Relaxed structures from a DFT study of these cases:
- bis(ethylcyclopentadienyl)ruthenium adsorbed on a full inhibitor layer of HCOOH (bound by HCOOH → CHO2* + ½ H2; 6.7 per nm²) on bare Cu(111)
- the reaction Ru(EtCp)2 → C14H17Ru* + H* (by C-H scission; Ru(EtCp)2 = bis(ethylcyclopentadienyl)ruthenium) at a full inhibitor layer of HCOOH (bound by HCOOH → CHO2* + ½ H2; 6.7 per nm²) on bare Cu(111)
- bis(ethylcyclopentadienyl)ruthenium adsorbed on a full inhibitor layer of HCOOH (bound by HCOOH → CHO2* + ½ H2; 6.7 per nm²), less one molecule per cell, on bare Cu(111)
- the reaction Ru(EtCp)2 → C14H17Ru* + H* (by C-H scission; Ru(EtCp)2 = bis(ethylcyclopentadienyl)ruthenium) at a full inhibitor layer of HCOOH (bound by HCOOH → CHO2* + ½ H2; 6.7 per nm²), less one molecule per cell, on bare Cu(111)

They can include metastable forms and reference structures, such as a clean host or a free molecule. Learned potentials proposed many of the starting structures, and made any amorphous part.

A slab (C24Cu108H28O20Ru), relaxed in r2SCAN+rVV10 with the first 54 atoms held:
181
Lattice="13.0813 0 0 -6.5407 11.3288 0 0 0 27.5" pbc="T T F"
Cu 2.907 0 6
Cu 7.267 0 6
Cu 11.628 0 6
Cu 0.727 1.259 6
Cu 5.087 1.259 6
Cu 9.448 1.259 6
Cu -1.454 2.518 6
Cu 2.907 2.518 6
Cu 7.267 2.518 6
Cu 0.727 3.776 6
Cu 5.087 3.776 6
Cu 9.448 3.776 6
Cu -1.454 5.035 6
Cu 2.907 5.035 6
Cu 7.267 5.035 6
Cu -3.634 6.294 6
Cu 0.727 6.294 6
Cu 5.087 6.294 6
Cu -1.454 7.553 6
Cu 2.907 7.553 6
Cu 7.267 7.553 6
Cu -3.634 8.811 6
Cu 0.727 8.811 6
Cu 5.087 8.811 6
Cu -5.814 10.07 6
Cu -1.453 10.07 6
Cu 2.907 10.07 6
Cu 1.454 0 8.055
Cu 5.814 0 8.055
Cu 10.174 0 8.055
Cu -0.727 1.259 8.055
Cu 3.634 1.259 8.055
Cu 7.994 1.259 8.055
Cu 1.454 2.518 8.055
Cu 5.814 2.518 8.055
Cu 10.174 2.518 8.055
Cu -0.727 3.776 8.055
Cu 3.634 3.776 8.055
Cu 7.994 3.776 8.055
Cu -2.907 5.035 8.055
Cu 1.454 5.035 8.055
Cu 5.814 5.035 8.055
Cu -0.727 6.294 8.055
Cu 3.634 6.294 8.055
Cu 7.994 6.294 8.055
Cu -2.907 7.553 8.055
Cu 1.454 7.553 8.055
Cu 5.814 7.553 8.055
Cu -5.087 8.811 8.055
Cu -0.727 8.811 8.055
Cu 3.634 8.811 8.055
Cu -2.907 10.07 8.055
Cu 1.454 10.07 8.055
Cu 5.814 10.07 8.055
Cu 6.546 1.241 10.069
Cu 10.885 1.248 10.074
Cu 2.158 1.259 10.101
Cu 0.022 2.509 10.102
Cu 4.333 2.517 10.096
Cu 8.729 2.489 10.065
Cu -2.173 3.767 10.101
Cu 2.175 3.758 10.133
Cu 6.517 3.763 10.083
Cu 4.336 5.014 10.107
Cu 8.7 5.027 10.099
Cu -2.174 6.283 10.134
Cu 6.532 6.276 10.081
Cu 4.347 7.542 10.11
Cu 8.727 7.528 10.128
Cu -2.185 8.785 10.141
Cu 6.549 8.796 10.094
Cu -4.371 10.028 10.082
Cu -0.019 10.048 10.136
Cu 4.354 10.065 10.097
Cu -2.186 11.309 10.079
Cu 2.18 11.303 10.127
Cu 6.539 11.305 10.067
Cu -0.006 5.036 10.152
Cu 2.171 6.293 10.157
Cu -0.004 7.554 10.16
Cu 2.158 8.799 10.152
Cu 5.094 1.237 12.034
Cu 7.289 2.496 12.037
Cu 7.271 0.012 12.11
Cu 11.638 0.016 12.081
Cu 9.476 1.246 12.144
Cu -1.415 2.487 12.077
Cu 5.051 3.692 12.146
Cu 9.456 3.73 12.06
Cu 2.901 4.998 12.148
Cu 7.266 5.014 12.127
Cu 5.045 6.316 12.088
Cu 9.421 6.251 12.147
Cu 7.246 7.498 12.101
Cu 5.125 8.829 12.084
Cu -3.659 11.306 12.06
Cu 2.868 2.431 12.183
Cu 0.733 3.742 12.152
Cu -1.475 4.976 12.182
Cu 0.718 6.308 12.188
Cu -1.475 7.537 12.189
Cu 2.932 7.561 12.195
Cu -3.674 8.769 12.162
Cu 0.719 8.855 12.226
Cu 7.264 10.042 12.164
Cu -1.512 10.083 12.154
Cu 2.956 10.075 12.162
Cu 0.662 1.21 12.272
H -5.003 11.289 13.008
O 5.722 5.076 13.501
O 8.155 3.285 13.718
C 12.253 1.228 13.836
O 5.309 2.137 13.821
O 6.167 9.478 13.935
O 7.164 0.12 14.047
H 11.454 0.481 14.003
H 11.728 2.194 13.991
O 0.907 3.787 14.093
O -1.957 4.618 14.087
O 2.906 4.813 14.094
O 9.307 5.942 14.077
O 0.613 6.478 14.135
O 7.014 7.415 14.075
O 3.403 7.751 14.12
O -3.776 9.024 14.127
O 3.337 10.001 14.107
O -2.009 10.41 14.062
O 9.437 1.518 14.162
O 3.115 1.961 14.191
O -1.395 7.48 14.159
O 0.698 9.216 14.192
C 8.693 2.44 14.518
C 4.302 2.012 14.576
C -2.918 5.228 14.637
C 6.586 8.464 14.578
C 1.901 4.309 14.653
C -0.369 7.004 14.703
C 3.428 8.882 14.666
C -2.878 9.715 14.653
C 0.642 10.37 14.678
C 5.586 5.174 14.84
H 1.005 1.675 14.967
C 0.1 1.083 15.064
H 4.974 6.043 15.119
H 0.386 0.036 15.176
H 8.474 2.583 15.584
O 6.05 4.396 15.626
H 4.51 1.956 15.655
H 10.071 5.105 15.728
H 6.54 8.524 15.676
H 1.899 4.304 15.754
H -0.337 7.034 15.804
H 3.549 8.891 15.762
H -2.846 9.739 15.752
H 0.613 10.444 15.776
H -0.527 3.765 16.083
C -0.685 1.545 16.254
C -0.918 2.913 16.619
H 2.615 0.181 16.722
H -4.394 9.095 17.118
H 5.062 10.981 17.146
C 11.653 0.732 17.168
H 7.252 10.05 17.524
H 2.793 2.743 17.606
C 11.302 2.935 17.756
C -4.793 9.849 17.8
C -3.983 11.139 17.752
C 10.99 1.585 18.101
H -2.949 10.935 18.065
Ru 0.079 1.883 18.256
H -2.128 3.816 18.275
C 2.208 2.307 18.404
C 1.996 0.904 18.604
H -4.792 9.417 18.802
H 10.362 1.268 18.92
C 1.528 3.022 19.436
H 1.501 4.094 19.555
C 1.183 0.764 19.776
H -5.702 11.162 20.2
C 0.894 2.065 20.285
H 0.299 2.287 21.158

A slab (C10Cu108H10O20), relaxed in r2SCAN+rVV10 with the first 54 atoms held:
148
Lattice="13.0813 0 0 -6.5407 11.3288 0 0 0 22.5" pbc="T T F"
Cu 2.907 0 6
Cu 7.267 0 6
Cu 11.628 0 6
Cu 0.727 1.259 6
Cu 5.087 1.259 6
Cu 9.448 1.259 6
Cu -1.454 2.518 6
Cu 2.907 2.518 6
Cu 7.267 2.518 6
Cu 0.727 3.776 6
Cu 5.087 3.776 6
Cu 9.448 3.776 6
Cu -1.454 5.035 6
Cu 2.907 5.035 6
Cu 7.267 5.035 6
Cu -3.634 6.294 6
Cu 0.727 6.294 6
Cu 5.087 6.294 6
Cu -1.454 7.553 6
Cu 2.907 7.553 6
Cu 7.267 7.553 6
Cu -3.634 8.811 6
Cu 0.727 8.811 6
Cu 5.087 8.811 6
Cu -5.814 10.07 6
Cu -1.453 10.07 6
Cu 2.907 10.07 6
Cu 1.454 0 8.056
Cu 5.814 0 8.056
Cu 10.174 0 8.056
Cu -0.727 1.259 8.056
Cu 3.634 1.259 8.056
Cu 7.994 1.259 8.056
Cu 1.454 2.518 8.056
Cu 5.814 2.518 8.056
Cu 10.174 2.518 8.056
Cu -0.727 3.776 8.056
Cu 3.634 3.776 8.056
Cu 7.994 3.776 8.056
Cu -2.907 5.035 8.056
Cu 1.454 5.035 8.056
Cu 5.814 5.035 8.056
Cu -0.727 6.294 8.056
Cu 3.634 6.294 8.056
Cu 7.994 6.294 8.056
Cu -2.907 7.553 8.056
Cu 1.454 7.553 8.056
Cu 5.814 7.553 8.056
Cu -5.087 8.811 8.056
Cu -0.727 8.811 8.056
Cu 3.634 8.811 8.056
Cu -2.907 10.07 8.056
Cu 1.454 10.07 8.056
Cu 5.814 10.07 8.056
Cu 2.179 1.232 10.067
Cu 6.542 1.236 10.112
Cu 10.886 1.239 10.058
Cu -0.005 2.523 10.068
Cu 4.358 2.511 10.097
Cu 8.723 2.483 10.078
Cu 2.156 3.759 10.105
Cu 6.538 3.759 10.096
Cu 10.884 3.781 10.095
Cu 4.332 5.013 10.103
Cu 8.702 5.027 10.104
Cu -2.184 6.294 10.146
Cu 6.537 6.291 10.104
Cu 4.337 7.518 10.091
Cu 8.714 7.549 10.142
Cu 2.153 8.785 10.146
Cu 6.547 8.799 10.084
Cu 4.335 10.05 10.062
Cu -4.356 10.06 10.142
Cu -2.176 11.307 10.127
Cu 2.176 11.293 10.133
Cu 6.545 11.295 10.062
Cu -0.03 5.028 10.159
Cu 2.157 6.269 10.151
Cu -0.006 7.55 10.165
Cu -2.18 8.787 10.161
Cu -0.023 10.046 10.156
Cu 0.675 1.244 12.04
Cu 5.075 8.808 12.025
Cu 5.111 11.316 12.042
Cu 7.3 0.002 12.141
Cu 9.534 1.197 12.129
Cu 5.137 1.28 12.121
Cu 2.872 2.463 12.077
Cu 7.312 2.498 12.1
Cu 11.621 2.465 12.053
Cu 5.082 3.719 12.121
Cu 9.43 3.729 12.086
Cu 7.282 5.045 12.132
Cu 5.029 6.299 12.106
Cu 9.392 6.293 12.14
Cu 2.875 0.028 12.153
Cu 0.667 3.699 12.158
Cu 2.878 4.934 12.165
Cu -1.522 4.957 12.213
Cu 0.703 6.248 12.178
Cu -1.464 7.517 12.214
Cu 2.9 7.485 12.165
Cu 7.199 7.584 12.162
Cu -3.669 8.818 12.174
Cu 0.737 8.824 12.227
Cu 2.967 10.028 12.17
Cu -1.491 10.088 12.207
Cu 7.23 10.109 12.153
O 5.789 5.067 13.503
O 8.263 3.059 13.814
O 2.839 1.153 13.919
O 3.707 9.738 14.032
O 7.356 0.052 14.086
O 9.786 1.444 14.114
O 4.997 1.766 14.055
O 0.826 3.498 14.107
O 2.888 4.406 14.08
O -2.117 4.609 14.104
O 9.177 5.98 14.057
O 0.663 6.298 14.124
O 3.364 7.514 14.093
O 6.681 7.848 14.066
O -3.652 8.925 14.123
O 6.908 10.089 14.102
O -1.307 7.369 14.179
O 0.882 9.14 14.188
O -1.794 10.183 14.167
C 8.964 2.275 14.538
C 3.89 1.491 14.556
C 10.009 5.245 14.634
C 3.616 8.623 14.617
C 6.778 8.966 14.643
C 1.86 3.946 14.652
C -0.298 6.847 14.71
C -2.729 9.537 14.704
C 0.839 10.287 14.696
C 5.687 5.175 14.855
H 4.863 5.847 15.13
H 3.794 1.564 15.649
H 8.824 2.378 15.622
O 6.395 4.602 15.628
H 9.887 5.13 15.721
H 3.793 8.628 15.704
H 6.719 8.951 15.741
H 1.891 3.916 15.751
H -0.258 6.858 15.809
H -2.748 9.524 15.805
H 0.838 10.34 15.795

A slab (C24Cu108H28O20Ru), relaxed in r2SCAN+rVV10 with the first 54 atoms held:
181
Lattice="13.0813 0 0 -6.5407 11.3288 0 0 0 27.5" pbc="T T F"
Cu 2.907 0 6
Cu 7.267 0 6
Cu 11.628 0 6
Cu 0.727 1.259 6
Cu 5.087 1.259 6
Cu 9.448 1.259 6
Cu -1.454 2.518 6
Cu 2.907 2.518 6
Cu 7.267 2.518 6
Cu 0.727 3.776 6
Cu 5.087 3.776 6
Cu 9.448 3.776 6
Cu -1.454 5.035 6
Cu 2.907 5.035 6
Cu 7.267 5.035 6
Cu -3.634 6.294 6
Cu 0.727 6.294 6
Cu 5.087 6.294 6
Cu -1.454 7.553 6
Cu 2.907 7.553 6
Cu 7.267 7.553 6
Cu -3.634 8.811 6
Cu 0.727 8.811 6
Cu 5.087 8.811 6
Cu -5.814 10.07 6
Cu -1.453 10.07 6
Cu 2.907 10.07 6
Cu 1.454 0 8.055
Cu 5.814 0 8.055
Cu 10.174 0 8.055
Cu -0.727 1.259 8.055
Cu 3.634 1.259 8.055
Cu 7.994 1.259 8.055
Cu 1.454 2.518 8.055
Cu 5.814 2.518 8.055
Cu 10.174 2.518 8.055
Cu -0.727 3.776 8.055
Cu 3.634 3.776 8.055
Cu 7.994 3.776 8.055
Cu -2.907 5.035 8.055
Cu 1.454 5.035 8.055
Cu 5.814 5.035 8.055
Cu -0.727 6.294 8.055
Cu 3.634 6.294 8.055
Cu 7.994 6.294 8.055
Cu -2.907 7.553 8.055
Cu 1.454 7.553 8.055
Cu 5.814 7.553 8.055
Cu -5.087 8.811 8.055
Cu -0.727 8.811 8.055
Cu 3.634 8.811 8.055
Cu -2.907 10.07 8.055
Cu 1.454 10.07 8.055
Cu 5.814 10.07 8.055
Cu 6.523 3.744 10.043
Cu 2.135 1.246 10.089
Cu 6.523 1.225 10.104
Cu 10.906 1.223 10.076
Cu -0.018 2.508 10.118
Cu 4.34 2.503 10.085
Cu 8.725 2.518 10.095
Cu 2.167 3.769 10.114
Cu 10.897 3.757 10.078
Cu 0.021 5.034 10.111
Cu 4.331 5.033 10.129
Cu 8.708 5.025 10.082
Cu -2.184 6.303 10.091
Cu 6.514 6.286 10.108
Cu 8.714 7.516 10.093
Cu -2.168 8.807 10.088
Cu 6.528 8.785 10.123
Cu 4.345 10.045 10.141
Cu -4.36 10.07 10.086
Cu -2.187 11.313 10.116
Cu 2.165 11.287 10.093
Cu 6.542 11.28 10.11
Cu 2.181 6.288 10.182
Cu -0.004 7.543 10.151
Cu 4.351 7.529 10.151
Cu 2.172 8.793 10.179
Cu -0.004 10.049 10.164
Cu 9.445 1.255 12.044
Cu -1.441 5.028 12.037
Cu 7.25 4.968 12.032
Cu -3.643 8.792 12.031
Cu 2.873 0.009 12.119
Cu 0.656 1.226 12.142
Cu 5.1 1.273 12.128
Cu 2.858 2.474 12.08
Cu 7.306 2.48 12.076
Cu 11.541 2.528 12.117
Cu 5.084 3.719 12.066
Cu 9.429 3.754 12.147
Cu 9.434 6.244 12.147
Cu 7.287 7.466 12.138
Cu -5.764 10.004 12.149
Cu 5.107 11.296 12.125
Cu 7.257 0.014 12.164
Cu 0.673 3.731 12.154
Cu 2.894 4.959 12.214
Cu 5.081 6.246 12.207
Cu 0.696 6.283 12.194
Cu -1.516 7.549 12.156
Cu 2.927 7.536 12.226
Cu 0.709 8.812 12.218
Cu 5.115 8.797 12.159
Cu -1.497 10.085 12.171
Cu 2.912 10.11 12.208
O 6.444 4.001 13.689
O 9.509 4.974 13.766
O 12.621 0.587 13.879
O 2.713 1.149 13.863
O -2.156 7.796 14.046
O -5.111 9.699 14.013
O 7.455 0.312 14.093
O 4.903 1.561 14.09
O 11.211 2.315 14.098
O 0.787 3.57 14.112
O 2.861 4.447 14.142
H -1.539 5.028 14.141
O 0.603 6.421 14.147
O 7.668 7.47 14.079
O 5.12 8.814 14.111
O -1.927 10.03 14.114
O 2.96 10.708 14.126
O 5.355 5.886 14.186
O 3.201 7.65 14.167
O 0.642 8.669 14.18
C 3.767 1.354 14.549
C 5.979 4.871 14.519
C 11.934 1.411 14.564
C -2.558 5.059 14.614
C 7.839 8.593 14.606
C -2.129 8.912 14.637
C 1.82 3.995 14.684
C 0.648 7.537 14.721
C 4.176 8.231 14.699
C 1.953 11.241 14.668
H 3.642 1.369 15.642
H 6.169 4.658 15.582
H 11.985 1.299 15.655
H 7.911 8.619 15.703
H -2.314 8.89 15.722
H 8.536 0.058 15.758
H 6.243 2.19 15.769
H 1.822 3.95 15.784
O -2.668 5.162 15.806
H 0.674 7.516 15.82
H 4.21 8.228 15.798
H 8.591 3.515 15.885
C 6.863 2.302 16.646
C 8.118 2.981 16.698
H 6.699 6.556 16.819
H 4.354 5.251 17.046
H 9.202 6.592 17.304
C 6.347 6.041 17.702
C 5.105 5.34 17.819
H -4.639 8.125 17.775
C 6.608 1.754 17.939
C 8.658 2.848 18.02
H 10.774 2.764 17.987
Ru 6.75 3.925 18.121
H 10.131 4.37 18.124
C -4.041 7.283 18.133
H 5.739 1.183 18.229
H -3.07 7.676 18.44
C 9.99 3.349 18.485
C 7.712 2.088 18.783
C 7.048 5.943 18.946
C 5.03 4.8 19.139
C 8.346 6.601 19.305
H 4.215 4.221 19.545
H 7.81 1.822 19.825
C 6.227 5.167 19.828
H 9.016 5.862 19.753
C 10.183 3.271 19.993
H 8.15 7.34 20.092
H 10.195 2.237 20.342
H -1.955 3.732 20.289
H 9.376 3.786 20.519
H 6.475 4.91 20.848

A slab (C23Cu108H27O18Ru), relaxed in r2SCAN+rVV10 with the first 54 atoms held:
177
Lattice="13.0813 0 0 -6.5407 11.3288 0 0 0 27.5" pbc="T T F"
Cu 2.907 0 6
Cu 7.267 0 6
Cu 11.628 0 6
Cu 0.727 1.259 6
Cu 5.087 1.259 6
Cu 9.448 1.259 6
Cu -1.454 2.518 6
Cu 2.907 2.518 6
Cu 7.267 2.518 6
Cu 0.727 3.776 6
Cu 5.087 3.776 6
Cu 9.448 3.776 6
Cu -1.454 5.035 6
Cu 2.907 5.035 6
Cu 7.267 5.035 6
Cu -3.634 6.294 6
Cu 0.727 6.294 6
Cu 5.087 6.294 6
Cu -1.454 7.553 6
Cu 2.907 7.553 6
Cu 7.267 7.553 6
Cu -3.634 8.811 6
Cu 0.727 8.811 6
Cu 5.087 8.811 6
Cu -5.814 10.07 6
Cu -1.453 10.07 6
Cu 2.907 10.07 6
Cu 1.454 0 8.055
Cu 5.814 0 8.055
Cu 10.174 0 8.055
Cu -0.727 1.259 8.055
Cu 3.634 1.259 8.055
Cu 7.994 1.259 8.055
Cu 1.454 2.518 8.055
Cu 5.814 2.518 8.055
Cu 10.174 2.518 8.055
Cu -0.727 3.776 8.055
Cu 3.634 3.776 8.055
Cu 7.994 3.776 8.055
Cu -2.907 5.035 8.055
Cu 1.454 5.035 8.055
Cu 5.814 5.035 8.055
Cu -0.727 6.294 8.055
Cu 3.634 6.294 8.055
Cu 7.994 6.294 8.055
Cu -2.907 7.553 8.055
Cu 1.454 7.553 8.055
Cu 5.814 7.553 8.055
Cu -5.087 8.811 8.055
Cu -0.727 8.811 8.055
Cu 3.634 8.811 8.055
Cu -2.907 10.07 8.055
Cu 1.454 10.07 8.055
Cu 5.814 10.07 8.055
Cu 2.151 1.238 10.093
Cu 6.525 1.244 10.122
Cu 10.906 1.246 10.078
Cu -0.025 2.503 10.124
Cu 4.362 2.502 10.097
Cu 8.718 2.52 10.103
Cu 6.533 3.735 10.079
Cu 2.152 3.762 10.085
Cu 10.896 3.769 10.116
Cu -0.003 5.024 10.146
Cu 4.34 5.018 10.108
Cu 8.693 5.026 10.086
Cu -2.181 6.287 10.132
Cu 2.172 6.265 10.136
Cu 6.511 6.284 10.095
Cu 8.72 7.53 10.114
Cu 4.351 7.554 10.086
Cu -2.19 8.795 10.14
Cu 2.16 8.774 10.108
Cu 6.539 8.788 10.111
Cu -0.019 10.022 10.131
Cu -4.341 10.073 10.106
Cu 4.364 10.065 10.091
Cu -2.177 11.31 10.138
Cu 2.163 11.307 10.057
Cu 6.547 11.29 10.1
Cu -0.021 7.527 10.167
Cu 2.897 2.486 12.043
Cu 0.688 1.21 12.134
Cu 9.439 1.202 12.056
Cu 5.09 3.748 12.115
Cu 9.398 3.78 12.124
Cu -1.427 5.022 12.145
Cu 7.185 5.004 12.061
Cu 9.397 6.247 12.13
Cu 5.015 6.315 12.117
Cu 2.926 7.549 12.124
Cu 7.223 7.471 12.128
Cu -3.667 8.803 12.127
Cu 5.089 8.869 12.122
Cu -5.778 10.023 12.123
Cu 2.907 10.089 12.073
Cu 0.752 11.297 12.092
Cu 5.089 11.316 12.121
Cu 2.904 0.039 12.158
Cu 5.127 1.269 12.179
Cu 7.328 2.445 12.162
Cu 11.519 2.505 12.152
Cu 0.695 3.691 12.155
Cu 2.888 4.943 12.153
Cu 0.743 6.271 12.189
Cu -1.51 7.551 12.212
Cu 0.771 8.809 12.198
Cu -1.438 10.075 12.184
O 6.102 4.522 13.808
O 12.719 0.502 13.887
O 9.322 5.052 13.889
O 3.951 6.975 13.912
O -4.666 9.336 13.919
O 2.791 0.739 14.044
O 3.006 4.232 14.031
O 4.894 1.534 14.138
O 11.318 2.232 14.145
O 7.442 2.753 14.141
O 0.908 3.424 14.105
O -1.529 5.003 14.113
O 0.958 6.375 14.142
O 7.364 7.366 14.131
O 1.105 8.619 14.135
O 5 8.944 14.127
O -1.878 7.779 14.171
O -1.59 10.009 14.154
C 6.767 3.716 14.541
H 9.206 0.878 14.552
C 3.808 1.167 14.647
C 12.076 1.35 14.588
C 1.981 3.802 14.626
C -2.677 5.026 14.573
C 4.478 7.91 14.589
C 7.895 8.394 14.593
C 1.081 7.491 14.693
C -1.789 8.91 14.716
C 8.892 0.161 15.3
H 6.675 0.449 15.332
H 6.727 3.915 15.619
H 3.729 1.245 15.744
H 12.191 1.27 15.679
H 2.049 3.734 15.723
H -2.795 5.023 15.666
H 4.465 7.786 15.682
H 7.923 8.508 15.688
C 1.008 11.29 15.738
H 1.183 7.494 15.791
H -1.902 8.932 15.813
H 4.276 10.567 15.99
C 3.205 10.663 16.091
H 8.659 3.587 16.706
C 1.038 10.342 16.804
C 2.398 9.948 17.034
H 5.919 2.6 17.114
Ru 8.726 0.777 17.373
H 0.178 9.988 17.354
H 2.834 7.927 17.535
C 8.746 2.936 17.564
H 10.96 2.639 17.72
C 2.893 8.92 18.004
C 9.97 2.419 18.09
H 6.397 4.881 18.072
C 6.203 2.718 18.164
H 3.956 9.103 18.19
C 7.658 2.407 18.332
H 4.781 4.327 18.52
C 5.847 4.128 18.641
H 5.621 1.978 18.72
C 9.649 1.571 19.195
H 1.076 8.678 19.17
C 8.229 1.57 19.345
C 2.136 8.888 19.325
H 6.103 4.259 19.694
H 10.355 1.033 19.81
H 2.214 9.852 19.83
H 2.533 8.114 19.984
H 7.667 1.028 20.092

A slab (C23Cu108H27O18Ru), relaxed in r2SCAN+rVV10 with the first 54 atoms held:
177
Lattice="13.0813 0 0 -6.5407 11.3288 0 0 0 27.5" pbc="T T F"
Cu 2.907 0 6
Cu 7.267 0 6
Cu 11.628 0 6
Cu 0.727 1.259 6
Cu 5.087 1.259 6
Cu 9.448 1.259 6
Cu -1.454 2.518 6
Cu 2.907 2.518 6
Cu 7.267 2.518 6
Cu 0.727 3.776 6
Cu 5.087 3.776 6
Cu 9.448 3.776 6
Cu -1.454 5.035 6
Cu 2.907 5.035 6
Cu 7.267 5.035 6
Cu -3.634 6.294 6
Cu 0.727 6.294 6
Cu 5.087 6.294 6
Cu -1.454 7.553 6
Cu 2.907 7.553 6
Cu 7.267 7.553 6
Cu -3.634 8.811 6
Cu 0.727 8.811 6
Cu 5.087 8.811 6
Cu -5.814 10.07 6
Cu -1.453 10.07 6
Cu 2.907 10.07 6
Cu 1.454 0 8.055
Cu 5.814 0 8.055
Cu 10.174 0 8.055
Cu -0.727 1.259 8.055
Cu 3.634 1.259 8.055
Cu 7.994 1.259 8.055
Cu 1.454 2.518 8.055
Cu 5.814 2.518 8.055
Cu 10.174 2.518 8.055
Cu -0.727 3.776 8.055
Cu 3.634 3.776 8.055
Cu 7.994 3.776 8.055
Cu -2.907 5.035 8.055
Cu 1.454 5.035 8.055
Cu 5.814 5.035 8.055
Cu -0.727 6.294 8.055
Cu 3.634 6.294 8.055
Cu 7.994 6.294 8.055
Cu -2.907 7.553 8.055
Cu 1.454 7.553 8.055
Cu 5.814 7.553 8.055
Cu -5.087 8.811 8.055
Cu -0.727 8.811 8.055
Cu 3.634 8.811 8.055
Cu -2.907 10.07 8.055
Cu 1.454 10.07 8.055
Cu 5.814 10.07 8.055
Cu 2.154 1.24 10.094
Cu 6.525 1.244 10.114
Cu 10.906 1.247 10.072
Cu -0.023 2.505 10.118
Cu 4.362 2.504 10.1
Cu 8.722 2.52 10.1
Cu 6.535 3.735 10.09
Cu 2.151 3.761 10.085
Cu 10.897 3.775 10.115
Cu 4.342 5.013 10.112
Cu 8.688 5.026 10.088
Cu -2.18 6.288 10.134
Cu 2.169 6.262 10.134
Cu 6.513 6.278 10.106
Cu 4.35 7.549 10.081
Cu 8.717 7.531 10.114
Cu -2.191 8.796 10.14
Cu 2.157 8.773 10.108
Cu 6.538 8.787 10.112
Cu -0.019 10.021 10.133
Cu -4.342 10.074 10.107
Cu 4.363 10.062 10.082
Cu -2.177 11.31 10.136
Cu 2.165 11.309 10.057
Cu 6.549 11.288 10.095
Cu -0.005 5.028 10.154
Cu -0.02 7.531 10.174
Cu 2.896 2.489 12.048
Cu 0.692 1.212 12.124
Cu 9.447 1.2 12.061
Cu 11.526 2.509 12.132
Cu 5.096 3.748 12.138
Cu 9.4 3.78 12.117
Cu 2.885 4.943 12.146
Cu 7.178 4.997 12.093
Cu 5.015 6.307 12.116
Cu 9.392 6.255 12.122
Cu 2.92 7.543 12.113
Cu 7.216 7.472 12.135
Cu -3.668 8.805 12.129
Cu 5.076 8.865 12.111
Cu -5.781 10.019 12.127
Cu 2.905 10.09 12.065
Cu 0.756 11.297 12.084
Cu 5.089 11.31 12.102
Cu 2.906 0.037 12.157
Cu 5.129 1.268 12.167
Cu 7.336 2.435 12.153
Cu 0.692 3.697 12.155
Cu -1.429 5.026 12.162
Cu 0.74 6.284 12.201
Cu -1.511 7.556 12.214
Cu 0.775 8.816 12.223
Cu -1.436 10.076 12.186
O 12.763 0.493 13.85
O 6.169 4.44 13.865
O 9.294 5.06 13.855
O 3.985 6.928 13.898
O -4.695 9.364 13.924
O 2.785 0.754 14.037
O 2.999 4.221 14.016
O 4.887 1.549 14.112
O 11.336 2.204 14.102
O 7.494 2.649 14.136
O 0.889 3.448 14.111
O -1.566 4.999 14.139
O 7.329 7.398 14.139
O 4.913 8.955 14.111
O 0.96 6.419 14.154
O -1.897 7.788 14.168
O 1.116 8.664 14.189
O -1.585 10.015 14.158
C 3.806 1.188 14.632
C 12.092 1.322 14.554
C 6.819 3.6 14.571
C 1.968 3.82 14.623
C -2.724 5.031 14.57
C 4.47 7.884 14.575
C 7.867 8.422 14.602
C 1.094 7.524 14.725
C -1.802 8.918 14.716
H 9.472 1.208 15.532
H 12.162 1.21 15.645
H 3.733 1.275 15.728
H 6.774 3.745 15.659
H 2.035 3.776 15.72
H -2.882 5.03 15.657
H 4.496 7.748 15.666
H 7.9 8.536 15.697
H 1.207 7.499 15.821
H -1.926 8.938 15.812
H 5.612 9.969 15.989
H 6.39 1.024 16.139
H 1.08 0.357 16.189
H 1.404 10.439 16.441
C 9.533 1.38 16.596
H 11.087 2.984 16.768
H -1.003 10.988 16.85
C 6.321 0.398 17.03
C 5.562 10.121 17.058
C 1.087 0.374 17.283
C 10.379 2.327 17.253
C 1.122 11.044 17.309
H 0.438 2.437 17.425
H 2.199 2.227 17.473
C 8.738 0.718 17.583
H -4.571 11.118 17.578
H 3.852 8.809 17.699
C 1.246 1.801 17.794
C 6.416 10.993 17.808
H 6.019 1.023 17.875
Ru 10.843 0.319 17.993
C 4.634 9.508 17.958
H 1.031 10.366 18.163
C 10.11 2.259 18.655
C 9.095 1.272 18.856
H 1.222 1.839 18.885
C 5.993 10.925 19.175
C 4.905 10.005 19.27
H 10.586 2.848 19.424
H 8.675 0.977 19.807
H 12.972 0.136 20.001
H 4.375 9.739 20.173
